Relaxed surfaces of ZnSc2O4 (Fd-3m)

Miller indices refer to the conventional cell with roughly a = 8.7 Å. A slab's termination, or an adsorbate's site, needn't be the most stable one. Unless it was free, the lattice is the bulk crystal's, which may come from another functional.

A (100) slab (48 O, 24 Sc and 12 Zn atoms), relaxed in r2SCAN:
84
Lattice="8.7266 0 0 0 8.7266 0 0 0 27.9899" pbc="T T F"
Zn 7.636 1.091 8.298
O 2.242 0.143 8.521
O 4.303 2.039 8.521
O 0.145 2.326 8.533
O 6.688 4.423 8.521
O 8.583 6.485 8.521
O 6.4 8.582 8.533
Sc 2.314 2.185 8.637
Sc 0.004 4.496 8.639
Sc 6.541 6.412 8.639
Sc 4.231 8.723 8.637
O 1.997 4.179 8.685
O 4.548 6.73 8.685
Zn 5.426 3.3 9.514
Zn 1.119 7.608 9.514
O 2.122 2.253 10.68
O 0.071 4.303 10.682
Sc 2.206 4.386 10.678
Sc 4.339 6.522 10.678
O 6.474 6.605 10.682
O 4.423 8.656 10.68
O 8.615 0.109 10.756
O 6.656 2.073 10.756
Sc 0.035 2.215 10.791
O 4.295 4.434 10.802
O 2.25 6.474 10.802
Sc 6.51 8.693 10.791
Zn 3.272 1.091 11.846
Zn 7.636 5.454 11.848
O 6.615 0.073 12.833
O 8.656 2.108 12.833
O 2.261 4.44 12.832
O 4.284 6.468 12.832
Sc 6.534 2.194 12.889
Sc 4.36 4.369 12.894
Sc 2.185 6.539 12.894
Sc 0.011 8.714 12.889
O 4.451 2.258 12.981
O 6.475 4.282 12.997
O 0.07 6.626 12.997
O 2.094 8.65 12.981
Zn 1.124 3.272 13.995
Zn 5.421 7.636 13.995
O 6.475 2.263 14.993
O 4.451 4.287 15.009
O 2.094 6.621 15.009
O 0.07 8.646 14.993
Sc 2.185 0.006 15.096
Sc 4.36 2.176 15.096
Sc 6.534 4.351 15.101
Sc 0.011 6.558 15.101
O 4.284 0.077 15.158
O 2.261 2.105 15.158
O 8.656 4.437 15.157
O 6.615 6.472 15.157
Zn 7.636 1.091 16.142
Zn 3.272 5.454 16.144
O 2.25 0.071 17.188
O 4.295 2.111 17.188
Sc 0.035 4.33 17.199
O 6.656 4.472 17.234
O 8.615 6.436 17.234
Sc 6.51 6.578 17.199
Sc 4.339 0.023 17.312
O 0.071 2.242 17.308
Sc 2.206 2.159 17.312
O 2.122 4.292 17.31
O 4.423 6.616 17.31
O 6.474 8.666 17.308
Zn 5.426 3.244 18.475
Zn 1.119 7.664 18.475
O 1.997 2.366 19.304
O 4.548 8.542 19.304
Sc 6.541 0.133 19.351
Sc 0.004 2.049 19.351
Sc 2.314 4.36 19.353
Sc 4.231 6.549 19.353
O 8.583 0.06 19.468
O 6.688 2.122 19.468
O 0.145 4.219 19.456
O 4.303 4.506 19.469
O 2.242 6.402 19.469
O 6.4 6.689 19.456
Zn 7.636 5.454 19.692

A (100) slab (24 O, 12 Sc and 6 Zn atoms), relaxed in r2SCAN with the first 14 atoms held:
42
Lattice="6.1706 0 0 0 6.1706 0 0 0 26.9754" pbc="T T F"
O 3.193 3.085 11.813
O 6.063 3.085 11.813
Sc 4.628 1.543 11.89
Sc 4.628 4.628 11.89
O 3.193 0 11.966
O 6.063 0 11.966
Zn 1.543 3.085 12.98
O 4.628 1.435 13.995
O 4.628 4.736 13.995
Sc 0 0 14.071
Sc 3.085 0 14.071
O 1.543 1.435 14.148
O 1.543 4.736 14.148
Zn 4.628 3.085 15.162
O 0.157 0 7.556
O 2.928 0 7.556
Sc 1.543 1.486 7.592
Sc 1.543 4.684 7.592
O 0.239 3.085 7.654
O 2.847 3.085 7.654
Zn 4.628 0 8.45
Sc 3.109 3.085 9.62
Sc 6.147 3.085 9.62
O 1.543 1.653 9.676
O 1.543 4.517 9.676
O 4.628 1.639 9.853
O 4.628 4.531 9.853
Zn 1.543 0 10.671
Sc 1.543 1.561 16.157
Sc 1.543 4.61 16.157
O 0.161 0 16.312
O 2.924 0 16.312
O 0.104 3.085 16.366
O 2.981 3.085 16.366
Zn 4.628 0 17.432
Sc 3.193 3.085 18.364
Sc 6.063 3.085 18.364
O 4.628 1.684 18.507
O 1.543 1.767 18.49
O 1.543 4.404 18.49
O 4.628 4.486 18.507
Zn 1.543 0 18.768

A (311) slab (32 O, 16 Sc and 8 Zn atoms), relaxed in r2SCAN with the first 22 atoms held:
56
Lattice="6.1706 0 0 -3.0853 10.2328 0 0 0 25.4247" pbc="T T F"
Sc 1.543 2.326 10.808
Sc 0 7.442 10.808
Sc 3.085 7.442 10.808
Zn 4.628 0.465 11.137
O -1.543 8.772 11.351
O 0.108 3.688 11.535
O 2.977 3.688 11.535
O 1.543 8.707 11.489
Sc 1.543 5.116 12.124
O 0.108 6.544 12.712
O 2.977 6.544 12.712
O 1.543 1.526 12.758
O 4.628 1.46 12.896
Zn -1.543 9.768 13.11
Sc 0 2.791 13.439
Sc 3.085 2.791 13.439
Sc 1.543 7.907 13.439
Zn -1.543 6.047 13.768
O 1.543 4.121 13.982
O 4.628 4.056 14.12
O 0.108 9.27 14.166
O 2.977 9.27 14.166
O 3.079 5.766 7.409
O 4.643 0.638 7.562
O 1.55 0.69 7.742
Sc -1.779 6.86 8.148
Sc -0.052 1.859 8.238
Sc 3.155 1.85 8.219
Zn 1.492 9.126 8.266
Zn 2.071 4.981 8.747
O 1.558 3.156 8.83
O 4.63 3.162 8.754
O -0.148 8.26 8.774
O 3.181 8.338 8.85
Sc -1.526 9.784 9.411
O -1.572 6.161 10.019
O 0.103 0.95 10.06
O 3 0.944 10.053
O 1.55 6.127 10.25
Zn 4.652 4.101 10.48
Sc 4.574 0.417 14.831
O -0.143 1.908 15.312
O 3.195 1.938 15.34
O 1.633 7.098 15.385
O -1.495 6.991 15.531
Zn 1.516 1.176 15.922
Zn 1.66 5.137 15.862
Sc 3.199 8.454 15.997
Sc 4.621 3.355 16.056
Sc 0.058 8.384 16.353
O 1.656 9.629 16.519
O -1.508 9.685 16.56
O -0.024 4.505 16.675
O 3.323 4.663 16.805
Sc -1.25 5.909 17.266
O -0.32 7.386 17.965

A (310) slab (64 O, 32 Sc and 16 Zn atoms), relaxed in r2SCAN with the first 42 atoms held:
112
Lattice="8.7266 0 0 0 13.798 0 0 0 25.3933" pbc="T T F"
O 4.287 2.021 10.851
Sc 2.182 2.07 10.948
Zn 3.272 5.519 10.948
O 0.076 8.92 10.851
Sc 2.182 8.969 10.948
Zn 1.091 12.418 10.948
O 0.076 2.118 11.044
O 4.287 9.017 11.044
Sc 0 4.139 11.638
O 6.621 4.236 11.589
Sc 4.363 11.038 11.638
O 6.469 11.135 11.589
O 2.105 4.043 11.686
O 2.258 10.942 11.686
O 8.65 6.161 12.231
O 4.44 13.06 12.231
Zn 5.454 2.76 12.328
Sc 6.545 6.209 12.328
Zn 7.636 9.659 12.328
Sc 6.545 13.108 12.328
O 4.44 6.257 12.424
O 8.65 13.156 12.424
Sc 0 1.38 13.017
O 2.105 1.476 12.969
Sc 4.363 8.279 13.017
O 2.258 8.375 12.969
O 6.621 1.283 13.066
O 6.469 8.182 13.066
O 0.076 3.401 13.611
O 4.287 10.3 13.611
Zn 3.272 0 13.707
Sc 2.182 3.449 13.707
Zn 1.091 6.899 13.707
Sc 2.182 10.348 13.707
O 4.287 3.498 13.804
O 0.076 10.397 13.804
O 6.469 5.616 14.349
O 6.621 12.515 14.349
O 2.258 5.423 14.446
Sc 4.363 5.519 14.397
O 2.105 12.322 14.446
Sc 0 12.418 14.397
O 6.197 5.151 7.494
O 2.391 5.68 7.469
O 6.893 12.05 7.494
O 1.973 12.579 7.469
Sc 4.436 5.813 7.663
Sc 8.654 12.712 7.663
Sc 2.167 0.677 8.232
O 0.128 0.766 8.195
Sc 2.196 7.576 8.232
O 4.235 7.665 8.195
O 4.167 0.846 8.37
O 0.196 7.744 8.37
Zn 1.492 4.411 8.532
Zn 2.871 11.31 8.532
O 2.299 2.714 8.919
O 2.064 9.613 8.919
Sc 4.505 2.73 8.97
Sc 8.585 9.629 8.97
O 6.444 2.766 9.088
O 6.646 9.665 9.088
Sc 6.636 4.739 9.333
Sc 6.454 11.638 9.333
O 4.4 4.8 9.469
O 8.69 11.699 9.469
Zn 7.613 1.35 9.56
Zn 5.477 8.249 9.56
O 0.006 4.881 9.672
O 4.357 11.78 9.672
Sc 4.413 0.014 10.189
O 2.246 0.1 10.221
Sc 8.677 6.913 10.189
O 2.118 6.999 10.221
O 6.632 6.749 10.322
O 6.458 13.648 10.322
Sc 6.489 0.694 14.987
Sc 6.601 7.593 14.987
O 8.62 0.601 15.051
Zn 7.694 4.206 15.053
O 4.47 7.5 15.051
Zn 5.396 11.105 15.053
O 4.409 0.803 15.225
O 8.681 7.702 15.225
O 6.548 2.709 15.831
O 2.294 2.919 15.821
O 6.542 9.608 15.831
O 2.069 9.818 15.821
Sc 4.399 2.84 15.902
Sc 8.691 9.739 15.902
Sc 2.003 4.929 16.392
Sc 2.361 11.828 16.392
Zn 1.309 1.437 16.534
O 4.178 4.86 16.453
Zn 3.055 8.336 16.534
O 0.186 11.759 16.453
O 0.015 4.948 16.572
O 4.349 11.847 16.572
Sc 4.371 0.046 17.112
O 6.466 0.114 17.066
Sc 8.719 6.945 17.112
O 6.624 7.013 17.066
Zn 4.737 6.482 17.246
O 2.001 6.779 17.17
Zn 8.353 13.381 17.246
O 2.363 13.678 17.17
Sc 6.797 2.026 17.665
Sc 6.293 8.925 17.665
O 4.771 1.995 17.753
O 8.319 8.894 17.753
O 8.665 1.369 17.927
O 4.425 8.268 17.927

A (111) slab (48 O, 24 Sc and 12 Zn atoms), relaxed in r2SCAN:
84
Lattice="6.1706 0 0 0 10.6879 0 0 0 30.0149" pbc="T T F"
Sc 4.628 2.654 7.6
O 4.628 1.059 8.623
O 3.218 3.439 8.606
O 6.038 3.439 8.606
Zn 1.543 4.406 8.739
Zn 4.628 9.755 8.679
O 1.543 6.215 8.825
O 0.065 8.902 8.783
O 3.02 8.902 8.783
O 1.543 0.965 8.991
O 4.628 6.152 8.952
Sc 0.015 7.144 9.797
Sc 3.07 7.144 9.797
Sc 1.543 9.76 9.816
Sc 0.035 1.73 10.062
Sc 3.051 1.73 10.062
Sc 4.628 4.515 10.063
O 1.543 8.016 11.039
O 4.628 2.661 11.086
O 0.074 0.066 11.199
O 3.012 0.066 11.199
O 1.543 2.599 11.174
O 3.184 5.37 11.19
O 6.072 5.37 11.19
O 4.628 7.901 11.156
Zn 1.543 4.512 11.923
Zn 4.628 9.739 11.897
Sc 4.628 6.315 12.442
Sc 1.543 0.814 12.517
Zn 1.543 8.008 13.023
Zn 4.628 2.674 13.132
O 0.114 1.709 13.788
O 2.971 1.709 13.788
O 4.628 4.584 13.78
O 3.192 7.072 13.776
O 6.064 7.072 13.776
O 1.543 9.908 13.798
O 1.543 4.453 13.894
O 4.628 9.796 13.901
Sc 1.543 2.672 15.007
Sc 3.094 5.352 14.98
Sc 6.162 5.352 14.98
Sc 4.628 8.016 15.007
Sc 3.094 10.679 15.035
Sc 6.162 10.679 15.035
O 1.543 0.891 16.121
O 4.628 6.236 16.114
O 4.628 0.759 16.235
O 0.114 3.635 16.227
O 2.971 3.635 16.227
O 1.543 6.124 16.217
O 3.192 8.959 16.238
O 6.064 8.959 16.238
Zn 4.628 2.67 16.883
Zn 1.543 8.023 16.992
Sc 1.543 4.53 17.497
Sc 4.628 9.717 17.573
Zn 1.543 0.832 18.092
Zn 4.628 6.293 18.118
O 1.543 2.745 18.841
O 0.074 5.278 18.816
O 3.012 5.278 18.816
O 3.184 10.662 18.825
O 6.072 10.662 18.825
O 4.628 2.683 18.929
O 4.628 8.131 18.858
O 1.543 8.016 18.976
Sc 4.628 0.829 19.952
Sc 0.035 3.613 19.953
Sc 3.051 3.613 19.953
Sc 1.543 6.272 20.199
Sc 0.015 8.888 20.218
Sc 3.07 8.888 20.218
O 1.543 4.379 21.024
O 4.628 9.88 21.063
O 0.065 7.129 21.232
O 3.02 7.129 21.232
O 1.543 9.817 21.19
Zn 1.543 0.938 21.276
Zn 4.628 6.277 21.336
O 3.218 1.905 21.409
O 6.038 1.905 21.409
O 4.628 4.285 21.392
Sc 4.628 2.69 22.415
